Relaxed structures: P63/mmc NiSb(0001) on Cmc21 Y3GaO6(110)

8 cells of NiSb(0001) on 3 of Y3GaO6(110), with [1-100] along [1-10]; the film is strained by +4.3% and +3.4% in the plane and −3.0% along its normal. The learned potential PET-MAD placed the film on the substrate, for up to three pairs of terminations. DFT then relaxed up to 6 Å on each side of the interface, with the rest of the substrate held and the rest of the film rigid, and the same atoms of each slab alone.

The interface (18 Ga, 40 Ni, 108 O, 40 Sb and 54 Y atoms), relaxed in r2SCAN+rVV10:
260
Lattice="0 7.0733 0 -16.1875 0 0 0 0 46.08" pbc="T T F"
O -14.675 6.769 6.893
O -9.279 6.769 6.893
O -3.883 6.769 6.893
O -14.815 2.819 7.136
O -9.419 2.819 7.136
O -4.023 2.819 7.136
Y -13.932 4.748 7.174
Y -8.536 4.748 7.174
Y -3.14 4.748 7.174
Ga -13.982 1.254 7.625
Ga -8.586 1.254 7.625
Ga -3.191 1.254 7.625
O -12.195 1.378 7.955
O -6.8 1.378 7.955
O -1.404 1.378 7.955
O -12.258 4.736 8.438
O -6.862 4.736 8.438
O -1.466 4.736 8.438
Y -11.012 6.663 8.55
Y -5.616 6.663 8.55
Y -0.22 6.663 8.55
O -15.011 4.93 8.996
O -9.615 4.93 8.996
O -4.22 4.93 8.996
Y -10.835 3.001 9.083
Y -5.439 3.001 9.083
Y -0.043 3.001 9.083
O -14.919 1.089 9.314
O -9.523 1.089 9.314
O -4.128 1.089 9.314
O -12.194 6.801 10.447
O -6.798 6.801 10.447
O -1.402 6.801 10.447
Y -13.498 4.803 10.611
Y -8.102 4.803 10.611
Y -2.706 4.803 10.611
O -12.27 2.923 10.82
O -6.875 2.923 10.82
O -1.479 2.923 10.82
O -14.973 3.186 11.12
O -9.578 3.186 11.12
O -4.182 3.186 11.12
Y -13.752 1.34 11.221
Y -8.356 1.34 11.221
Y -2.96 1.34 11.221
O -14.792 6.394 11.836
O -9.396 6.394 11.836
O -4 6.394 11.836
Ga -11.21 6.576 11.997
Ga -5.814 6.576 11.997
Ga -0.419 6.576 11.997
O -12.179 5.096 12.601
O -6.783 5.096 12.601
O -1.387 5.096 12.601
Y -11.042 3.146 12.725
Y -5.646 3.146 12.725
Y -0.25 3.146 12.725
O -11.987 0.837 13.061
O -6.591 0.837 13.061
O -1.195 0.837 13.061
O -14.685 1.512 13.6
O -9.289 1.512 13.6
O -3.893 1.512 13.6
Y -13.74 6.276 13.936
Y -8.344 6.276 13.936
Y -2.948 6.276 13.936
O -14.877 4.327 14.06
O -9.481 4.327 14.06
O -4.085 4.327 14.06
Ga -13.908 2.847 14.664
Ga -8.512 2.847 14.664
Ga -3.117 2.847 14.664
O -12.088 3.04 14.818
O -6.692 3.04 14.818
O -1.296 3.04 14.818
Y -11.042 1.023 15.388
Y -5.646 1.023 15.388
Y -0.25 1.023 15.388
O -12.27 6.235 15.556
O -6.874 6.235 15.556
O -1.478 6.235 15.556
O -14.968 6.527 15.788
O -9.572 6.527 15.788
O -4.176 6.527 15.788
Y -10.792 4.613 16.072
Y -5.396 4.613 16.072
Y 0 4.613 16.072
O -14.877 2.587 16.241
O -9.481 2.587 16.241
O -4.085 2.587 16.241
O -12.179 1.337 17.315
O -6.783 1.337 17.315
O -1.387 1.337 17.315
Y -13.489 6.385 17.485
Y -8.094 6.385 17.485
Y -2.698 6.385 17.485
O -12.27 4.471 17.769
O -6.874 4.471 17.769
O -1.478 4.471 17.769
O -14.968 4.762 18.001
O -9.572 4.762 18.001
O -4.176 4.762 18.001
Y -13.74 2.901 18.169
Y -8.344 2.901 18.169
Y -2.948 2.901 18.169
O -14.786 0.884 18.739
O -9.39 0.884 18.739
O -3.994 0.884 18.739
Ga -11.21 1.077 18.893
Ga -5.814 1.077 18.893
Ga -0.419 1.077 18.893
O -12.179 6.67 19.497
O -6.783 6.67 19.497
O -1.387 6.67 19.497
Y -11.042 4.721 19.621
Y -5.646 4.721 19.621
Y -0.25 4.721 19.621
O -11.987 2.412 19.957
O -6.591 2.412 19.957
O -1.195 2.412 19.957
O -14.685 3.087 20.495
O -9.289 3.087 20.495
O -3.893 3.087 20.495
Y -13.74 0.778 20.832
Y -8.344 0.778 20.832
Y -2.948 0.778 20.832
O -14.877 5.902 20.956
O -9.481 5.902 20.956
O -4.085 5.902 20.956
Ga -13.909 4.423 21.548
Ga -8.51 4.424 21.527
Ga -3.109 4.428 21.531
O -12.092 4.6 21.726
O -6.699 4.617 21.725
O -1.295 4.606 21.726
Y -11.052 2.588 22.341
Y -5.638 2.598 22.296
Y -0.244 2.584 22.301
O -1.471 0.75 22.42
O -12.275 0.738 22.451
O -6.885 0.761 22.463
O -14.954 1.002 22.736
O -9.575 1.009 22.71
O -4.185 1.011 22.681
Y -10.8 6.192 22.949
Y -5.396 6.197 22.965
Y -0.004 6.189 22.974
O -14.867 4.161 23.123
O -9.471 4.191 23.099
O -4.068 4.189 23.1
O -1.354 2.847 24.237
O -6.759 2.898 24.237
O -12.218 2.812 24.281
Y -13.528 0.874 24.449
Y -8.124 0.934 24.437
Y -2.736 0.943 24.392
O -12.326 6.038 24.594
O -6.872 6.103 24.644
O -1.509 6.14 24.584
Y -8.262 4.402 24.958
Y -2.869 4.415 24.989
O -14.986 6.266 25.026
O -9.548 6.271 24.976
O -4.158 6.3 24.968
Y -13.763 4.347 25.06
O -4.007 2.542 25.493
O -9.424 2.585 25.496
O -14.849 2.383 25.702
Ga -5.756 2.683 25.829
Ga -0.455 2.629 25.908
Ga -11.186 2.659 25.878
O -6.714 1.211 26.399
Y -11.109 6.163 26.398
O -11.888 1.096 26.536
O -1.536 1.198 26.458
O -1.057 4.263 26.534
Y -5.662 6.372 26.459
Y -0.382 6.394 26.466
O -12.036 4.154 26.625
O -6.35 4.203 26.755
Ni -2.532 1.029 28.165
Ni -6.882 1.265 28.332
Ni -7.566 3.987 28.3
Ni -12.737 4.54 28.346
Ni -14.781 1.062 28.357
Ni -11.16 1.121 28.358
Ni -5.1 4.423 28.388
Ni -0.83 4.42 28.414
Sb -2.923 5.752 29.043
Sb -4.651 2.098 29.25
Sb -9.008 2.225 29.223
Sb -14.865 5.728 29.195
Sb -0.641 2.152 29.436
Sb -12.952 2.351 29.532
Sb -10.872 5.883 29.546
Sb -6.784 6.014 29.502
Ni -8.773 4.626 30.549
Ni -2.753 1.007 30.637
Ni -14.881 1.045 30.74
Ni -10.825 1.156 30.718
Ni -6.768 1.164 30.717
Ni -0.63 4.572 30.702
Ni -12.919 4.678 30.717
Ni -4.681 4.746 30.701
Sb -2.713 3.43 31.835
Sb -6.756 3.48 31.845
Sb -10.808 3.476 31.901
Sb -0.723 6.93 31.855
Sb -12.843 6.984 31.915
Sb -8.798 7.002 31.905
Sb -4.739 7.006 31.93
Sb -14.873 3.431 31.954
Ni -14.864 1.108 33.148
Ni -10.818 1.108 33.148
Ni -6.771 1.108 33.148
Ni -2.724 1.108 33.148
Ni -12.841 4.645 33.148
Ni -8.794 4.645 33.148
Ni -4.747 4.645 33.148
Ni -0.7 4.645 33.148
Sb -12.841 2.291 34.386
Sb -8.794 2.291 34.386
Sb -4.748 2.291 34.386
Sb -0.701 2.291 34.386
Sb -14.865 5.828 34.386
Sb -10.818 5.828 34.386
Sb -6.771 5.828 34.386
Sb -2.724 5.828 34.386
Ni -14.865 1.105 35.593
Ni -10.818 1.105 35.593
Ni -6.771 1.105 35.593
Ni -2.725 1.105 35.593
Ni -12.842 4.641 35.593
Ni -8.795 4.641 35.593
Ni -4.748 4.641 35.593
Ni -0.701 4.641 35.593
Sb -14.861 3.462 36.924
Sb -10.814 3.462 36.924
Sb -6.767 3.462 36.924
Sb -2.72 3.462 36.924
Sb -12.838 6.999 36.924
Sb -8.791 6.999 36.924
Sb -4.744 6.999 36.924
Sb -0.697 6.999 36.924
Ni -14.862 1.109 38.079
Ni -10.816 1.109 38.079
Ni -6.769 1.109 38.079
Ni -2.722 1.109 38.079
Ni -12.839 4.646 38.079
Ni -8.792 4.646 38.079
Ni -4.745 4.646 38.079
Ni -0.698 4.646 38.079
Sb -12.841 2.293 39.202
Sb -8.794 2.293 39.202
Sb -4.747 2.293 39.202
Sb -0.7 2.293 39.202
Sb -14.864 5.829 39.202
Sb -10.817 5.829 39.202
Sb -6.771 5.829 39.202
Sb -2.724 5.829 39.202

The strained slab of P63/mmc NiSb(0001) alone (40 Ni and 40 Sb atoms), relaxed in r2SCAN+rVV10:
80
Lattice="0 7.0733 0 -16.1875 0 0 0 0 24" pbc="T T F"
Ni -2.414 0.917 6.536
Ni -14.829 1.042 6.541
Ni -0.582 4.601 6.544
Ni -10.845 1.007 6.583
Ni -6.704 1.064 6.605
Ni -4.662 4.522 6.606
Ni -12.82 4.582 6.578
Sb -4.506 2.104 7.093
Sb -12.832 2.242 7.404
Sb -8.837 2.206 7.381
Sb -2.641 5.707 7.427
Sb -14.809 5.807 7.449
Sb -6.722 5.819 7.423
Sb -0.585 2.287 7.46
Sb -10.817 5.766 7.502
Ni -6.626 3.345 7.717
Ni -8.797 4.6 8.758
Ni -14.846 1.119 8.948
Ni -2.758 1.155 8.915
Ni -0.705 4.642 8.945
Ni -6.88 1.036 8.959
Ni -10.819 1.083 8.963
Ni -12.838 4.662 8.962
Ni -4.748 4.774 8.957
Sb -4.766 7.045 10.047
Sb -10.795 3.45 10.062
Sb -14.86 3.457 10.098
Sb -2.746 3.471 10.064
Sb -8.82 6.932 10.051
Sb -12.831 6.985 10.09
Sb -0.714 7.001 10.072
Sb -6.767 3.449 10.171
Ni -14.864 1.103 11.373
Ni -10.817 1.103 11.373
Ni -6.77 1.103 11.373
Ni -2.723 1.103 11.373
Ni -12.84 4.64 11.373
Ni -8.793 4.64 11.373
Ni -4.746 4.64 11.373
Ni -0.699 4.64 11.373
Sb -12.84 2.286 12.611
Sb -8.794 2.286 12.611
Sb -4.747 2.286 12.611
Sb -0.7 2.286 12.611
Sb -14.864 5.823 12.611
Sb -10.817 5.823 12.611
Sb -6.77 5.823 12.611
Sb -2.723 5.823 12.611
Ni -14.864 1.1 13.819
Ni -10.817 1.1 13.819
Ni -6.771 1.1 13.819
Ni -2.724 1.1 13.819
Ni -12.841 4.636 13.819
Ni -8.794 4.636 13.819
Ni -4.747 4.636 13.819
Ni -0.7 4.636 13.819
Sb -14.86 3.457 15.149
Sb -10.813 3.457 15.149
Sb -6.766 3.457 15.149
Sb -2.72 3.457 15.149
Sb -12.837 6.994 15.149
Sb -8.79 6.994 15.149
Sb -4.743 6.994 15.149
Sb -0.696 6.994 15.149
Ni -14.861 1.104 16.304
Ni -10.815 1.104 16.304
Ni -6.768 1.104 16.304
Ni -2.721 1.104 16.304
Ni -12.838 4.641 16.304
Ni -8.791 4.641 16.304
Ni -4.744 4.641 16.304
Ni -0.697 4.641 16.304
Sb -12.84 2.287 17.427
Sb -8.793 2.287 17.427
Sb -4.746 2.287 17.427
Sb -0.699 2.287 17.427
Sb -14.863 5.824 17.427
Sb -10.816 5.824 17.427
Sb -6.77 5.824 17.427
Sb -2.723 5.824 17.427

The interface (18 Ga, 40 Ni, 108 O, 40 Sb and 54 Y atoms), relaxed in r2SCAN+rVV10:
260
Lattice="0 7.0733 0 -16.1875 0 0 0 0 46.08" pbc="T T F"
O -14.675 6.769 6.694
O -9.279 6.769 6.694
O -3.883 6.769 6.694
O -14.815 2.819 6.937
O -9.419 2.819 6.937
O -4.023 2.819 6.937
Y -13.932 4.748 6.975
Y -8.536 4.748 6.975
Y -3.14 4.748 6.975
Ga -13.982 1.254 7.426
Ga -8.586 1.254 7.426
Ga -3.191 1.254 7.426
O -12.195 1.378 7.756
O -6.8 1.378 7.756
O -1.404 1.378 7.756
O -12.258 4.736 8.239
O -6.862 4.736 8.239
O -1.466 4.736 8.239
Y -11.012 6.663 8.351
Y -5.616 6.663 8.351
Y -0.22 6.663 8.351
O -15.011 4.93 8.798
O -9.615 4.93 8.798
O -4.22 4.93 8.798
Y -10.835 3.001 8.884
Y -5.439 3.001 8.884
Y -0.043 3.001 8.884
O -14.919 1.089 9.115
O -9.523 1.089 9.115
O -4.128 1.089 9.115
O -12.194 6.801 10.248
O -6.798 6.801 10.248
O -1.402 6.801 10.248
Y -13.498 4.803 10.412
Y -8.102 4.803 10.412
Y -2.706 4.803 10.412
O -12.27 2.923 10.621
O -6.875 2.923 10.621
O -1.479 2.923 10.621
O -14.973 3.186 10.921
O -9.578 3.186 10.921
O -4.182 3.186 10.921
Y -13.752 1.34 11.022
Y -8.356 1.34 11.022
Y -2.96 1.34 11.022
O -14.792 6.394 11.637
O -9.396 6.394 11.637
O -4 6.394 11.637
Ga -11.21 6.576 11.798
Ga -5.814 6.576 11.798
Ga -0.419 6.576 11.798
O -12.179 5.096 12.402
O -6.783 5.096 12.402
O -1.387 5.096 12.402
Y -11.042 3.146 12.526
Y -5.646 3.146 12.526
Y -0.25 3.146 12.526
O -11.987 0.837 12.862
O -6.591 0.837 12.862
O -1.195 0.837 12.862
O -14.685 1.512 13.401
O -9.289 1.512 13.401
O -3.893 1.512 13.401
Y -13.74 6.276 13.737
Y -8.344 6.276 13.737
Y -2.948 6.276 13.737
O -14.877 4.327 13.861
O -9.481 4.327 13.861
O -4.085 4.327 13.861
Ga -13.908 2.847 14.465
Ga -8.512 2.847 14.465
Ga -3.117 2.847 14.465
O -12.088 3.04 14.619
O -6.692 3.04 14.619
O -1.296 3.04 14.619
Y -11.042 1.023 15.189
Y -5.646 1.023 15.189
Y -0.25 1.023 15.189
O -12.27 6.235 15.357
O -6.874 6.235 15.357
O -1.478 6.235 15.357
O -14.968 6.527 15.589
O -9.572 6.527 15.589
O -4.176 6.527 15.589
Y -10.792 4.613 15.873
Y -5.396 4.613 15.873
Y 0 4.613 15.873
O -14.877 2.587 16.043
O -9.481 2.587 16.043
O -4.085 2.587 16.043
O -12.179 1.337 17.116
O -6.783 1.337 17.116
O -1.387 1.337 17.116
Y -13.489 6.385 17.286
Y -8.094 6.385 17.286
Y -2.698 6.385 17.286
O -12.27 4.471 17.57
O -6.874 4.471 17.57
O -1.478 4.471 17.57
O -14.968 4.762 17.802
O -9.572 4.762 17.802
O -4.176 4.762 17.802
Y -13.74 2.901 17.97
Y -8.344 2.901 17.97
Y -2.948 2.901 17.97
O -14.786 0.884 18.54
O -9.39 0.884 18.54
O -3.994 0.884 18.54
Ga -11.21 1.077 18.694
Ga -5.814 1.077 18.694
Ga -0.419 1.077 18.694
O -12.179 6.67 19.298
O -6.783 6.67 19.298
O -1.387 6.67 19.298
Y -11.042 4.721 19.422
Y -5.646 4.721 19.422
Y -0.25 4.721 19.422
O -11.987 2.412 19.758
O -6.591 2.412 19.758
O -1.195 2.412 19.758
O -14.685 3.087 20.297
O -9.289 3.087 20.297
O -3.893 3.087 20.297
Y -13.74 0.778 20.633
Y -8.344 0.778 20.633
Y -2.948 0.778 20.633
O -14.877 5.902 20.757
O -9.481 5.902 20.757
O -4.085 5.902 20.757
Ga -13.911 4.427 21.345
Ga -8.507 4.43 21.321
Ga -3.109 4.426 21.337
O -12.097 4.622 21.511
O -6.694 4.607 21.515
O -1.294 4.604 21.545
Y -11.039 2.595 22.096
Y -5.639 2.591 22.103
Y -0.249 2.578 22.116
O -6.867 0.74 22.247
O -1.485 0.736 22.229
O -12.279 0.756 22.269
O -14.967 1.006 22.512
O -9.576 1.006 22.5
O -4.174 0.998 22.512
Y -10.804 6.194 22.769
Y -5.395 6.17 22.764
Y -0.003 6.208 22.779
O -14.87 4.199 22.925
O -9.489 4.194 22.881
O -4.059 4.174 22.907
O -6.763 2.897 24.014
O -12.166 2.961 24.019
O -1.384 2.751 24.067
Y -8.086 0.899 24.228
Y -2.775 0.927 24.205
Y -13.499 0.924 24.253
O -6.875 6.018 24.391
O -1.51 6.158 24.442
O -12.272 6.064 24.454
Y -8.297 4.373 24.731
Y -13.704 4.4 24.819
Y -2.881 4.375 24.831
O -14.964 6.287 24.837
O -9.544 6.284 24.817
O -4.174 6.273 24.812
O -14.79 2.506 25.347
O -9.385 2.538 25.33
O -4.051 2.537 25.351
Ga -11.154 2.701 25.598
Ga -5.835 2.619 25.657
Ga -0.367 2.671 25.668
O -6.716 1.077 26.058
O -12.049 1.195 26.071
O -1.136 4.178 26.334
Y -0.344 6.186 26.276
Y -5.715 6.268 26.251
Y -11.065 6.412 26.259
O -1.166 1.185 26.517
O -6.615 4.152 26.513
O -11.752 4.229 26.551
Sb -9.246 1.038 28.547
Sb -3.234 4.705 28.467
Sb -13.416 0.992 28.578
Sb -7.209 4.416 28.608
Sb -15.203 4.57 28.599
Sb -5.121 1.137 28.681
Sb -1.235 1.219 28.656
Sb -11.382 4.349 28.688
Ni -9.313 5.665 29.53
Ni -1.162 5.872 29.593
Ni -11.345 2.111 29.716
Ni -7.235 2.188 29.726
Ni -15.374 2.278 29.712
Ni -3.171 2.394 29.715
Ni -5.292 5.761 29.678
Ni -13.233 5.696 29.758
Sb -5.206 3.439 30.942
Sb -1.168 3.539 30.921
Sb -11.264 6.94 30.906
Sb -15.287 6.954 30.873
Sb -7.282 6.95 30.876
Sb -3.252 6.957 30.882
Sb -9.277 3.34 30.958
Sb -13.35 3.353 30.988
Ni -9.265 5.756 32.124
Ni -15.381 2.234 32.211
Ni -11.289 2.2 32.211
Ni -7.233 2.201 32.209
Ni -3.189 2.235 32.199
Ni -13.342 5.771 32.216
Ni -5.206 5.779 32.199
Ni -1.174 5.802 32.166
Sb -13.316 1.056 33.415
Sb -9.269 1.056 33.415
Sb -5.222 1.056 33.415
Sb -1.175 1.056 33.415
Sb -15.339 4.592 33.415
Sb -11.293 4.592 33.415
Sb -7.246 4.592 33.415
Sb -3.199 4.592 33.415
Ni -15.339 2.239 34.651
Ni -11.292 2.239 34.651
Ni -7.245 2.239 34.651
Ni -3.198 2.239 34.651
Ni -13.316 5.776 34.651
Ni -9.269 5.776 34.651
Ni -5.222 5.776 34.651
Ni -1.175 5.776 34.651
Sb -13.313 3.421 35.906
Sb -9.266 3.421 35.906
Sb -5.219 3.421 35.906
Sb -1.172 3.421 35.906
Sb -15.336 6.958 35.906
Sb -11.29 6.958 35.906
Sb -7.243 6.958 35.906
Sb -3.196 6.958 35.906
Ni -15.335 2.235 37.08
Ni -11.289 2.235 37.08
Ni -7.242 2.235 37.08
Ni -3.195 2.235 37.08
Ni -13.312 5.771 37.08
Ni -9.265 5.771 37.08
Ni -5.218 5.771 37.08
Ni -1.171 5.771 37.08
Sb -13.32 1.063 38.562
Sb -9.273 1.063 38.562
Sb -5.226 1.063 38.562
Sb -1.179 1.063 38.562
Sb -15.343 4.6 38.562
Sb -11.296 4.6 38.562
Sb -7.249 4.6 38.562
Sb -3.202 4.6 38.562
Ni -15.343 2.254 39.413
Ni -11.296 2.254 39.413
Ni -7.25 2.254 39.413
Ni -3.203 2.254 39.413
Ni -13.32 5.79 39.413
Ni -9.273 5.79 39.413
Ni -5.226 5.79 39.413
Ni -1.179 5.79 39.413

The strained slab of P63/mmc NiSb(0001) alone (40 Ni and 40 Sb atoms), relaxed in r2SCAN+rVV10:
80
Lattice="0 7.0733 0 -16.1875 0 0 0 0 24" pbc="T T F"
Sb -13.307 1.075 6.494
Sb -9.26 1.075 6.494
Sb -5.213 1.075 6.494
Sb -1.166 1.075 6.493
Sb -15.33 4.612 6.494
Sb -11.284 4.612 6.494
Sb -7.236 4.612 6.494
Sb -3.19 4.612 6.493
Ni -15.331 2.269 7.717
Ni -11.284 2.269 7.717
Ni -7.237 2.269 7.717
Ni -3.19 2.269 7.717
Ni -13.307 5.806 7.717
Ni -9.26 5.805 7.717
Ni -5.213 5.806 7.717
Ni -1.167 5.806 7.717
Sb -13.307 3.461 8.828
Sb -9.26 3.46 8.828
Sb -5.213 3.461 8.828
Sb -1.167 3.461 8.828
Sb -15.331 6.997 8.828
Sb -11.284 6.997 8.828
Sb -7.237 6.997 8.828
Sb -3.19 6.997 8.828
Ni -15.331 2.258 10.212
Ni -11.284 2.258 10.212
Ni -7.237 2.258 10.212
Ni -3.19 2.258 10.212
Ni -13.307 5.795 10.212
Ni -9.26 5.795 10.212
Ni -5.213 5.795 10.212
Ni -1.167 5.795 10.212
Sb -13.307 1.07 11.411
Sb -9.26 1.07 11.411
Sb -5.213 1.07 11.411
Sb -1.167 1.07 11.411
Sb -15.331 4.606 11.411
Sb -11.284 4.606 11.411
Sb -7.237 4.606 11.411
Sb -3.19 4.606 11.411
Ni -15.33 2.253 12.647
Ni -11.283 2.253 12.647
Ni -7.236 2.253 12.647
Ni -3.19 2.253 12.647
Ni -13.307 5.789 12.647
Ni -9.26 5.789 12.647
Ni -5.213 5.789 12.647
Ni -1.166 5.789 12.647
Sb -13.304 3.435 13.901
Sb -9.258 3.435 13.901
Sb -5.211 3.435 13.901
Sb -1.164 3.435 13.901
Sb -15.328 6.971 13.901
Sb -11.281 6.971 13.901
Sb -7.234 6.971 13.901
Sb -3.187 6.971 13.901
Ni -15.327 2.248 15.076
Ni -11.28 2.248 15.076
Ni -7.233 2.248 15.076
Ni -3.186 2.248 15.076
Ni -13.303 5.785 15.076
Ni -9.256 5.785 15.076
Ni -5.21 5.785 15.076
Ni -1.163 5.785 15.076
Sb -13.311 1.077 16.558
Sb -9.264 1.077 16.558
Sb -5.217 1.077 16.558
Sb -1.17 1.077 16.558
Sb -15.335 4.614 16.558
Sb -11.288 4.614 16.558
Sb -7.241 4.614 16.558
Sb -3.194 4.614 16.558
Ni -15.335 2.268 17.409
Ni -11.288 2.268 17.409
Ni -7.241 2.268 17.409
Ni -3.194 2.268 17.409
Ni -13.311 5.804 17.409
Ni -9.264 5.804 17.409
Ni -5.217 5.804 17.409
Ni -1.171 5.804 17.409
